Relaxed structures from a DFT study of dicobalt hexacarbonyl tert-butylacetylene adsorbed on a free sheet of graphene

They can include metastable forms and reference structures, such as a clean host or a free molecule. Learned potentials proposed many of the starting structures, and made any amorphous part.

A slab (C62Co2H10O6), relaxed in r2SCAN+rVV10 with the first atom held:
80
Lattice="12.2736 0 0 -6.1368 10.6293 0 0 0 24" pbc="T T F"
C 0 0 5.001
C 2.457 0 4.997
C 0 1.418 4.996
C 2.457 1.418 4.995
C -1.227 2.126 5.033
C 1.228 2.128 4.995
C 3.684 2.127 5.033
C 1.229 3.544 5.033
C -4.908 8.503 5.038
C -4.908 9.919 4.999
C -2.453 9.92 5.035
C 4.91 9.921 5.038
C 4.911 0 5.056
C 7.366 0 5.082
C 9.82 0.001 5.054
C 4.911 1.418 5.055
C 7.366 1.418 5.081
C 9.82 1.417 5.053
C 6.138 2.126 5.079
C 8.593 2.126 5.076
C -1.226 3.543 5.058
C 3.683 3.544 5.056
C 6.138 3.544 5.086
C 8.593 3.543 5.085
C -2.454 4.252 5.081
C 0.001 4.252 5.058
C 2.456 4.253 5.055
C 4.911 4.252 5.081
C 7.366 4.252 5.092
C -2.454 5.669 5.087
C 0.002 5.669 5.082
C 2.456 5.669 5.081
C 4.911 5.67 5.088
C 7.366 5.669 5.089
C -3.681 6.378 5.082
C -1.226 6.378 5.087
C 1.229 6.378 5.088
C 3.683 6.378 5.088
C 6.138 6.378 5.085
C -3.681 7.795 5.059
C -1.226 7.795 5.082
C 1.229 7.795 5.093
C 3.683 7.795 5.085
C 6.138 7.795 5.063
C -2.454 8.503 5.059
C 0.002 8.504 5.087
C 2.456 8.504 5.087
C 4.91 8.504 5.064
C 0.002 9.921 5.08
C 2.456 9.921 5.077
H 1.206 0.69 7.057
H 3.817 1.919 7.976
C 1.099 0.693 8.123
H -2.349 9.97 8.06
O 9.876 2.353 8.268
O 1.418 4.381 8.322
O 7.519 7.637 8.322
O 3.722 9.701 8.284
C 10.917 2.183 8.708
C 4.767 9.86 8.721
C 0.988 3.411 8.751
C 7.099 8.609 8.755
C 3.944 1.91 9.062
C -2.225 10.042 9.143
C 1.817 0.693 9.253
H 5.014 1.878 9.283
Co 0.283 1.93 9.361
H -1.156 10.06 9.366
Co 6.411 10.098 9.368
H 3.544 2.841 9.467
H -2.652 9.151 9.603
C 3.252 0.689 9.689
C 0.198 2.237 11.117
C 6.331 9.796 11.125
C 3.389 0.737 11.208
H 4.444 0.728 11.49
H 2.938 1.644 11.613
H -3.23 10.505 11.674
O 0.155 2.426 12.243
O 6.291 9.615 12.252

A slab (C62Co2H10O6), relaxed in r2SCAN+rVV10 with the first atom held:
80
Lattice="12.2736 0 0 -6.1368 10.6293 0 0 0 24" pbc="T T F"
C 0 0 5.001
C 2.454 -0.001 5.037
C 9.819 0 5.024
C 0 1.417 5.031
C 2.454 1.417 5.045
C 9.818 1.417 5.045
C -1.228 2.125 5.045
C 1.227 2.125 5.043
C 3.681 2.125 5.048
C 1.227 3.542 5.045
C 3.681 3.542 5.027
C 6.137 3.542 5.025
C 8.591 3.543 5.046
C 2.454 4.25 5.027
C 4.909 4.25 5.005
C 7.364 4.251 5.021
C -2.455 5.668 5.045
C 2.454 5.667 5.014
C 4.909 5.667 4.965
C 7.365 5.668 4.995
C -3.682 6.377 5.017
C 1.226 6.377 5.039
C 3.681 6.376 4.974
C 6.138 6.376 4.956
C -3.682 7.794 5.017
C 1.227 7.794 5.04
C 3.681 7.795 4.975
C 6.138 7.794 4.954
C -4.909 8.503 4.989
C -2.455 8.503 5.048
C 2.454 8.503 5.017
C 4.909 8.504 4.962
C -4.91 9.92 5.005
C 2.454 9.92 5.035
C 4.909 9.921 4.993
C 4.909 -0.001 5.066
C 7.364 0 5.06
C 4.909 1.417 5.059
C 7.364 1.417 5.06
C 6.136 2.126 5.053
C 8.591 2.126 5.055
C -1.228 3.542 5.056
C -2.455 4.251 5.051
C 0 4.251 5.054
C -0.001 5.668 5.056
C -1.228 6.377 5.057
C -1.228 7.794 5.06
C -0.001 8.503 5.061
C -2.455 9.92 5.053
C -0.001 9.92 5.066
H 5.016 7.035 7.036
H 3.551 9.546 7.943
H 2.128 7.386 7.977
C 5.095 6.988 8.103
O 7.1 3.688 8.296
O 2.799 4.093 8.317
O -3.353 6.423 8.295
O -5.4 10.229 8.283
C 6.322 4.406 8.728
C 7.957 6.865 8.722
C 6.69 9.19 8.726
C 3.688 4.668 8.75
C 3.416 9.601 9.026
C 2.038 7.515 9.059
C 4.487 7.398 9.224
H 2.509 10.174 9.23
H 1.158 8.13 9.26
Co 5.087 5.524 9.362
Co 6.447 7.574 9.352
H 1.877 6.537 9.513
H 4.26 10.141 9.455
C 3.288 8.196 9.639
C 4.972 5.242 11.121
C 6.667 7.799 11.109
C 3.166 8.3 11.157
H 2.283 8.884 11.424
H 3.07 7.313 11.61
H 4.04 8.792 11.587
O 4.892 5.075 12.248
O 6.793 7.942 12.235

A slab (C50), relaxed in r2SCAN+rVV10 with the first atom held:
50
Lattice="12.2736 0 0 -6.1368 10.6293 0 0 0 17" pbc="T T F"
C 0 0 5.001
C 2.455 0 5.013
C 4.909 0 5.029
C 7.364 0 5.032
C 9.819 0 5.019
C 0 1.417 5.007
C 2.455 1.417 5.015
C 4.91 1.417 5.029
C 7.364 1.417 5.033
C 9.819 1.417 5.021
C -1.227 2.126 5.017
C 1.227 2.126 5.013
C 3.682 2.126 5.024
C 6.137 2.126 5.034
C 8.591 2.126 5.03
C -1.227 3.543 5.025
C 1.227 3.543 5.023
C 3.682 3.543 5.029
C 6.137 3.543 5.035
C 8.592 3.543 5.033
C -2.455 4.252 5.032
C 0 4.252 5.027
C 2.455 4.252 5.029
C 4.909 4.252 5.034
C 7.364 4.252 5.036
C -2.455 5.669 5.034
C 0 5.669 5.034
C 2.455 5.669 5.034
C 4.909 5.669 5.033
C 7.364 5.669 5.034
C -3.682 6.378 5.032
C -1.227 6.378 5.035
C 1.227 6.378 5.035
C 3.682 6.378 5.033
C 6.137 6.378 5.031
C -3.682 7.795 5.026
C -1.227 7.795 5.034
C 1.227 7.795 5.036
C 3.682 7.795 5.029
C 6.137 7.795 5.022
C -4.909 8.503 5.017
C -2.455 8.503 5.027
C 0 8.503 5.035
C 2.455 8.503 5.031
C 4.909 8.503 5.02
C -4.909 9.921 5.007
C -2.455 9.921 5.023
C 0 9.921 5.033
C 2.455 9.921 5.029
C 4.909 9.921 5.011
